Relaxed structures from a DFT study of these cases:
- a 2-atom Ir cluster on β-Si3N4(0001) with 6.0 Si-H and 6.0 NH per nm²
- a single Ir adatom on β-Si3N4(0001) with 6.0 Si-H and 6.0 NH per nm²
- a 3-atom Ir cluster on β-Si3N4(0001) with 6.0 Si-H and 6.0 NH per nm²

They can include metastable forms and reference structures, such as a clean host or a free molecule. Learned potentials proposed many of the starting structures, and made any amorphous part.

A slab (H36Ir2N60Si45), relaxed in rev-vdW-DF2 with the first 60 atoms held:
143
Lattice="13.1581 0 0 -6.5791 11.3953 0 0 0 26.7" pbc="T T F"
H 10.907 0.976 2
H 6.859 1.36 2
H 1.971 1.461 2
H 4.328 4.775 2
H 0.28 5.159 2
H 8.55 5.26 2
H -2.251 8.573 2
H 6.859 8.957 2
H 1.971 9.058 2
H 4.547 1.866 2.36
H -0.658 2.726 2.36
H 9.269 3.005 2.36
H -2.032 5.664 2.36
H 5.922 6.525 2.36
H 2.69 6.803 2.36
H 4.547 9.463 2.36
H -0.657 10.323 2.36
H -3.889 10.601 2.36
N 8.772 0 3.197
Si 10.487 0.212 3.197
Si 7.731 1.379 3.197
Si 1.52 2.207 3.197
N -0.204 2.392 3.197
N 4.609 2.426 3.197
N 8.752 2.779 3.197
N 2.193 3.798 3.197
Si 3.908 4.011 3.197
Si 1.152 5.177 3.197
Si 8.099 6.006 3.197
N -1.97 6.225 3.197
N 6.376 6.19 3.197
N 2.173 6.577 3.197
N -4.386 7.597 3.197
Si -2.672 7.809 3.197
Si 7.731 8.975 3.197
Si 1.52 9.804 3.197
N -0.204 9.989 3.197
N 4.609 10.023 3.197
N -4.406 10.375 3.197
N 4.386 0 4.649
N 10.985 1.02 4.649
N 1.97 1.372 4.649
N 6.782 1.406 4.649
Si 5.059 1.591 4.649
Si -1.152 2.42 4.649
Si 9.251 3.586 4.649
N -2.193 3.798 4.649
N 4.406 4.818 4.649
N 0.203 5.205 4.649
N 8.549 5.171 4.649
Si -1.52 5.39 4.649
Si 5.427 6.218 4.649
Si 2.672 7.384 4.649
N 4.386 7.597 4.649
N -2.173 8.617 4.649
N 1.97 8.969 4.649
N 6.782 9.003 4.649
Si 5.059 9.188 4.649
Si -1.152 10.017 4.649
Si -3.908 11.183 4.649
N 8.765 -0.001 6.13
Si 10.484 0.208 6.106
Si 7.744 1.395 6.109
Si 1.522 2.198 6.111
N -0.208 2.373 6.112
N 4.61 2.402 6.124
N 8.789 2.782 6.104
N 2.2 3.792 6.13
Si 3.917 3.999 6.108
Si 1.161 5.181 6.104
Si 8.082 6.001 6.117
N -1.951 6.216 6.114
N 6.352 6.202 6.11
N 2.173 6.595 6.116
N 8.77 7.591 6.13
Si -2.671 7.802 6.112
Si 7.728 8.974 6.112
Si 1.5 9.805 6.113
N -0.233 9.993 6.126
N 4.615 10.016 6.111
N -4.399 10.382 6.112
N 10.955 1.019 7.564
N 1.987 1.373 7.572
N 6.813 1.455 7.566
Si 5.098 1.578 7.587
Si -1.149 2.397 7.576
Si 9.285 3.631 7.551
N 4.411 4.799 7.566
N 0.236 5.181 7.56
N 8.51 5.157 7.555
Si -1.48 5.403 7.585
Si 5.404 6.235 7.575
Si 2.633 7.412 7.593
N -2.201 8.595 7.577
N 1.946 9.004 7.58
N 6.78 8.973 7.558
Si 5.063 9.191 7.584
Si -1.168 9.983 7.61
Si -3.928 11.155 7.602
N 4.379 -0.001 7.726
N -2.154 3.808 7.652
N 4.349 7.61 7.664
Si 1.538 2.171 9.047
N -0.162 2.359 8.996
N 8.919 2.761 9.018
N -1.939 6.263 9.001
N 6.381 6.284 8.965
N 2.136 6.528 8.995
N -0.173 9.977 9.015
N 4.559 10.072 8.985
N -4.453 10.252 8.979
Si 10.455 0.249 9.05
Si 7.683 1.472 9.11
N 4.645 2.454 9.095
Si 3.896 4.081 9.052
Si 1.125 5.137 9.052
Si 8.053 5.843 9.138
Si -2.707 7.806 9.064
Si 7.679 8.842 9.057
Si 1.538 9.832 9.067
N 8.728 0.063 9.239
N 2.204 3.768 9.199
N 8.756 7.482 9.231
H 9.794 2.512 9.49
H 4.036 1.813 9.631
H -0.622 2.717 9.835
H -2.079 5.655 9.811
H 4.54 9.51 9.837
H -0.632 10.355 9.845
H -3.91 10.453 9.821
H 5.878 6.34 9.85
H 2.595 6.827 9.856
H 10.958 1.052 10.204
H 2.025 1.355 10.2
H 4.377 4.865 10.218
H 0.21 5.134 10.223
H -2.235 8.621 10.217
H 6.753 8.928 10.216
H 2.009 9.018 10.221
Ir 6.356 2.573 10.516
Ir 8.202 4.179 10.671
H 7.381 2.35 11.74
H 7.701 5.134 11.85

A slab (H36Ir3N60Si45, net moment 3 μB), relaxed in r2SCAN+rVV10 with the first 60 atoms held:
144
Lattice="13.1581 0 0 -6.5791 11.3953 0 0 0 26.7" pbc="T T F"
H 10.907 0.976 2
H 6.859 1.36 2
H 1.971 1.461 2
H 4.328 4.775 2
H 0.28 5.159 2
H 8.55 5.26 2
H -2.251 8.573 2
H 6.859 8.957 2
H 1.971 9.058 2
H 4.547 1.866 2.36
H -0.658 2.726 2.36
H 9.269 3.005 2.36
H -2.032 5.664 2.36
H 5.922 6.525 2.36
H 2.69 6.803 2.36
H 4.547 9.463 2.36
H -0.657 10.323 2.36
H -3.889 10.601 2.36
N 8.772 0 3.197
Si 10.487 0.212 3.197
Si 7.731 1.379 3.197
Si 1.52 2.207 3.197
N -0.204 2.392 3.197
N 4.609 2.426 3.197
N 8.752 2.779 3.197
N 2.193 3.798 3.197
Si 3.908 4.011 3.197
Si 1.152 5.177 3.197
Si 8.099 6.006 3.197
N -1.97 6.225 3.197
N 6.376 6.19 3.197
N 2.173 6.577 3.197
N -4.386 7.597 3.197
Si -2.672 7.809 3.197
Si 7.731 8.975 3.197
Si 1.52 9.804 3.197
N -0.204 9.989 3.197
N 4.609 10.023 3.197
N -4.406 10.375 3.197
N 4.386 0 4.649
N 10.985 1.02 4.649
N 1.97 1.372 4.649
N 6.782 1.406 4.649
Si 5.059 1.591 4.649
Si -1.152 2.42 4.649
Si 9.251 3.586 4.649
N -2.193 3.798 4.649
N 4.406 4.818 4.649
N 0.203 5.205 4.649
N 8.549 5.171 4.649
Si -1.52 5.39 4.649
Si 5.427 6.218 4.649
Si 2.672 7.384 4.649
N 4.386 7.597 4.649
N -2.173 8.617 4.649
N 1.97 8.969 4.649
N 6.782 9.003 4.649
Si 5.059 9.188 4.649
Si -1.152 10.017 4.649
Si -3.908 11.183 4.649
Si 10.488 0.193 6.096
Si 7.734 1.377 6.095
Si 1.501 2.216 6.096
N -0.226 2.385 6.108
N 4.621 2.426 6.101
N 8.747 2.789 6.1
N 2.189 3.803 6.114
Si 3.904 4.008 6.095
Si 1.168 5.197 6.098
Si 8.098 6.01 6.095
N -1.977 6.191 6.103
N 6.369 6.181 6.101
N 2.206 6.588 6.103
N -4.381 7.598 6.114
Si -2.663 7.786 6.098
Si 7.747 8.987 6.096
Si 1.494 9.808 6.098
N -0.229 10.012 6.103
N 4.627 10.007 6.108
N -4.401 10.399 6.108
N 2.191 11.39 6.114
N 10.953 0.99 7.55
N 1.96 1.415 7.55
N 6.785 1.375 7.542
N 4.377 4.832 7.542
N 8.575 5.189 7.542
Si -1.487 5.344 7.546
N 0.226 5.253 7.534
Si 2.694 7.436 7.546
N -2.143 8.573 7.534
N 1.917 8.965 7.534
N 6.824 8.991 7.55
Si -1.208 10.011 7.546
Si 5.066 1.601 7.562
Si -1.171 2.372 7.576
Si 9.238 3.587 7.562
Si 5.433 6.207 7.562
Si 5.11 9.196 7.576
Si -3.94 11.223 7.576
N 4.363 0.019 7.656
N 10.96 3.769 7.655
N 4.414 7.608 7.655
N 4.564 2.492 8.949
N 8.718 2.707 8.948
N 6.455 6.198 8.948
Si 10.446 0.207 9.022
Si 7.715 1.32 9.008
Si 1.535 2.245 9.022
N -0.171 2.376 8.967
Si 3.864 4.053 9.007
Si 8.157 6.023 9.007
N -2.004 6.141 9.017
N 2.263 6.589 9.017
Si 7.755 8.943 9.022
N -0.259 10.06 9.017
N 4.606 10.06 8.967
N -4.437 10.355 8.967
Si 1.06 5.25 9.089
Si -2.563 7.852 9.088
Si 1.502 9.689 9.088
N 2.147 3.868 9.176
N -4.303 7.603 9.176
N 2.156 11.321 9.176
H -2.661 5.523 9.491
H 3.126 6.329 9.491
H -0.466 10.937 9.492
H 4.471 1.925 9.782
H -0.611 2.799 9.776
H 9.256 2.909 9.782
H 6.01 6.562 9.782
H 4.461 9.467 9.776
H -3.849 10.524 9.776
H 10.896 1.016 10.175
H 6.772 1.345 10.154
H 2.011 1.451 10.175
H 4.357 4.858 10.154
H 8.607 5.193 10.154
H 6.83 8.928 10.175
Ir -0.383 6.152 10.566
Ir 1.441 7.988 10.565
Ir -1.06 8.651 10.566
H 0.684 6.07 11.764
H -1.665 7.765 11.763
H 0.979 8.954 11.763

A slab (H36Ir3N60Si45, net moment 3 μB), relaxed in PBEsol with the first 60 atoms held:
144
Lattice="13.1581 0 0 -6.5791 11.3953 0 0 0 26.7" pbc="T T F"
H 10.907 0.976 2
H 6.859 1.36 2
H 1.971 1.461 2
H 4.328 4.775 2
H 0.28 5.159 2
H 8.55 5.26 2
H -2.251 8.573 2
H 6.859 8.957 2
H 1.971 9.058 2
H 4.547 1.866 2.36
H -0.658 2.726 2.36
H 9.269 3.005 2.36
H -2.032 5.664 2.36
H 5.922 6.525 2.36
H 2.69 6.803 2.36
H 4.547 9.463 2.36
H -0.657 10.323 2.36
H -3.889 10.601 2.36
N 8.772 0 3.197
Si 10.487 0.212 3.197
Si 7.731 1.379 3.197
Si 1.52 2.207 3.197
N -0.204 2.392 3.197
N 4.609 2.426 3.197
N 8.752 2.779 3.197
N 2.193 3.798 3.197
Si 3.908 4.011 3.197
Si 1.152 5.177 3.197
Si 8.099 6.006 3.197
N -1.97 6.225 3.197
N 6.376 6.19 3.197
N 2.173 6.577 3.197
N -4.386 7.597 3.197
Si -2.672 7.809 3.197
Si 7.731 8.975 3.197
Si 1.52 9.804 3.197
N -0.204 9.989 3.197
N 4.609 10.023 3.197
N -4.406 10.375 3.197
N 4.386 0 4.649
N 10.985 1.02 4.649
N 1.97 1.372 4.649
N 6.782 1.406 4.649
Si 5.059 1.591 4.649
Si -1.152 2.42 4.649
Si 9.251 3.586 4.649
N -2.193 3.798 4.649
N 4.406 4.818 4.649
N 0.203 5.205 4.649
N 8.549 5.171 4.649
Si -1.52 5.39 4.649
Si 5.427 6.218 4.649
Si 2.672 7.384 4.649
N 4.386 7.597 4.649
N -2.173 8.617 4.649
N 1.97 8.969 4.649
N 6.782 9.003 4.649
Si 5.059 9.188 4.649
Si -1.152 10.017 4.649
Si -3.908 11.183 4.649
Si 10.49 0.197 6.103
Si 7.73 1.374 6.101
Si 1.505 2.212 6.103
N -0.225 2.387 6.113
N 4.617 2.427 6.105
N 8.748 2.785 6.105
N 2.189 3.802 6.124
Si 3.904 4.014 6.102
Si 1.163 5.194 6.105
Si 8.103 6.008 6.101
N -1.982 6.191 6.11
N 6.372 6.183 6.106
N 2.208 6.584 6.11
N -4.381 7.599 6.125
Si -2.662 7.791 6.105
Si 7.742 8.986 6.103
Si 1.499 9.805 6.105
N -0.227 10.016 6.11
N 4.624 10.007 6.113
N -4.4 10.397 6.113
N 2.192 11.39 6.125
N 0.222 5.255 7.546
N -2.14 8.575 7.546
N 1.917 8.961 7.546
N 10.962 0.991 7.561
N 1.956 1.407 7.561
N 6.779 1.377 7.551
Si 5.056 1.607 7.575
Si -1.16 2.376 7.59
Si 9.239 3.575 7.575
N 4.381 4.836 7.552
N 8.577 5.183 7.552
Si -1.494 5.349 7.561
Si 5.442 6.213 7.575
Si 2.694 7.427 7.562
N 6.819 8.998 7.561
Si 5.101 9.203 7.59
Si -1.2 10.015 7.562
Si -3.942 11.212 7.59
N 4.361 0.019 7.676
N 10.961 3.768 7.676
N 4.415 7.608 7.676
Si 10.445 0.219 9.04
Si 7.705 1.313 9.023
Si 1.546 2.24 9.04
N -0.167 2.384 8.992
N 4.557 2.494 8.971
N 8.72 2.699 8.971
Si 3.863 4.066 9.023
Si 8.168 6.017 9.023
N 6.46 6.202 8.971
Si 7.746 8.937 9.04
N 4.598 10.059 8.992
N -4.432 10.348 8.992
Si 1.046 5.246 9.11
N -2.007 6.14 9.05
N 2.265 6.588 9.052
Si -2.559 7.867 9.11
Si 1.512 9.678 9.11
N -0.259 10.064 9.051
N 2.146 3.87 9.205
N -4.301 7.602 9.205
N 2.154 11.319 9.205
H -2.701 5.524 9.503
H 3.146 6.295 9.504
H -0.445 10.974 9.503
H 4.422 1.907 9.797
H -0.595 2.879 9.781
H 9.296 2.876 9.797
H 6.02 6.613 9.797
H 4.386 9.442 9.782
H -3.79 10.473 9.781
H 10.904 1.047 10.192
H 6.734 1.334 10.165
H 2.033 1.428 10.191
H 4.367 4.896 10.165
H 8.636 5.165 10.164
H 6.799 8.921 10.192
Ir -0.407 6.172 10.565
Ir 1.436 7.958 10.566
Ir -1.032 8.662 10.566
H 0.692 6.141 11.758
H -1.608 7.727 11.76
H 0.914 8.925 11.76

A slab (H36Ir3N60Si45, net moment 3 μB), relaxed in rev-vdW-DF2 with the first 60 atoms held:
144
Lattice="13.1581 0 0 -6.5791 11.3953 0 0 0 26.7" pbc="T T F"
H 10.907 0.976 2
H 6.859 1.36 2
H 1.971 1.461 2
H 4.328 4.775 2
H 0.28 5.159 2
H 8.55 5.26 2
H -2.251 8.573 2
H 6.859 8.957 2
H 1.971 9.058 2
H 4.547 1.866 2.36
H -0.658 2.726 2.36
H 9.269 3.005 2.36
H -2.032 5.664 2.36
H 5.922 6.525 2.36
H 2.69 6.803 2.36
H 4.547 9.463 2.36
H -0.657 10.323 2.36
H -3.889 10.601 2.36
N 8.772 0 3.197
Si 10.487 0.212 3.197
Si 7.731 1.379 3.197
Si 1.52 2.207 3.197
N -0.204 2.392 3.197
N 4.609 2.426 3.197
N 8.752 2.779 3.197
N 2.193 3.798 3.197
Si 3.908 4.011 3.197
Si 1.152 5.177 3.197
Si 8.099 6.006 3.197
N -1.97 6.225 3.197
N 6.376 6.19 3.197
N 2.173 6.577 3.197
N -4.386 7.597 3.197
Si -2.672 7.809 3.197
Si 7.731 8.975 3.197
Si 1.52 9.804 3.197
N -0.204 9.989 3.197
N 4.609 10.023 3.197
N -4.406 10.375 3.197
N 4.386 0 4.649
N 10.985 1.02 4.649
N 1.97 1.372 4.649
N 6.782 1.406 4.649
Si 5.059 1.591 4.649
Si -1.152 2.42 4.649
Si 9.251 3.586 4.649
N -2.193 3.798 4.649
N 4.406 4.818 4.649
N 0.203 5.205 4.649
N 8.549 5.171 4.649
Si -1.52 5.39 4.649
Si 5.427 6.218 4.649
Si 2.672 7.384 4.649
N 4.386 7.597 4.649
N -2.173 8.617 4.649
N 1.97 8.969 4.649
N 6.782 9.003 4.649
Si 5.059 9.188 4.649
Si -1.152 10.017 4.649
Si -3.908 11.183 4.649
Si 10.491 0.198 6.11
Si 7.729 1.376 6.109
Si 1.505 2.211 6.111
N -0.226 2.387 6.119
N 4.62 2.425 6.112
N 8.748 2.788 6.112
N 2.188 3.803 6.129
Si 3.906 4.014 6.109
Si 1.162 5.197 6.112
Si 8.102 6.006 6.109
N -1.977 6.191 6.114
N 6.369 6.182 6.112
N 2.207 6.588 6.114
N -4.38 7.599 6.129
Si -2.659 7.791 6.112
Si 7.741 8.987 6.111
Si 1.497 9.803 6.112
N -0.23 10.012 6.114
N 4.625 10.006 6.119
N -4.4 10.398 6.119
N 2.192 11.389 6.129
N 10.958 0.988 7.575
N 1.956 1.412 7.575
N 6.785 1.379 7.567
Si 5.062 1.606 7.584
Si -1.163 2.373 7.599
Si 9.236 3.581 7.584
N 4.38 4.829 7.567
N 8.571 5.187 7.568
N 0.227 5.261 7.561
Si -1.492 5.351 7.57
Si 5.439 6.209 7.584
Si 2.691 7.428 7.57
N -2.137 8.569 7.561
N 1.91 8.961 7.561
N 6.823 8.996 7.575
Si 5.105 9.202 7.599
Si -1.199 10.011 7.57
Si -3.943 11.215 7.599
N 4.363 0.018 7.678
N 10.961 3.769 7.677
N 4.413 7.608 7.678
Si 7.706 1.324 9.048
N -0.172 2.38 9.007
N 4.566 2.487 8.988
N 8.721 2.711 8.988
Si 3.872 4.059 9.048
Si 8.158 6.013 9.048
N 6.45 6.197 8.988
N 4.604 10.056 9.007
N -4.432 10.355 9.007
Si 10.452 0.216 9.064
Si 1.54 2.236 9.064
Si 1.055 5.248 9.129
N -2.003 6.136 9.062
N 2.267 6.592 9.062
Si -2.562 7.858 9.129
Si 7.745 8.944 9.064
Si 1.507 9.685 9.129
N -0.263 10.062 9.062
N 2.15 3.865 9.22
N -4.307 7.601 9.221
N 2.156 11.325 9.22
H -2.67 5.512 9.534
H 3.141 6.327 9.533
H -0.471 10.952 9.534
H 4.465 1.907 9.822
H -0.619 2.822 9.815
H 9.274 2.913 9.822
H 5.998 6.575 9.822
H 4.445 9.449 9.815
H -3.826 10.52 9.815
H 10.908 1.032 10.219
H 6.753 1.349 10.197
H 2.019 1.432 10.219
H 4.371 4.873 10.197
H 8.613 5.174 10.197
H 6.81 8.931 10.219
Ir -0.389 6.147 10.619
Ir 1.451 7.985 10.618
Ir -1.06 8.658 10.618
H 0.683 6.061 11.83
H -1.671 7.773 11.829
H 0.988 8.955 11.83
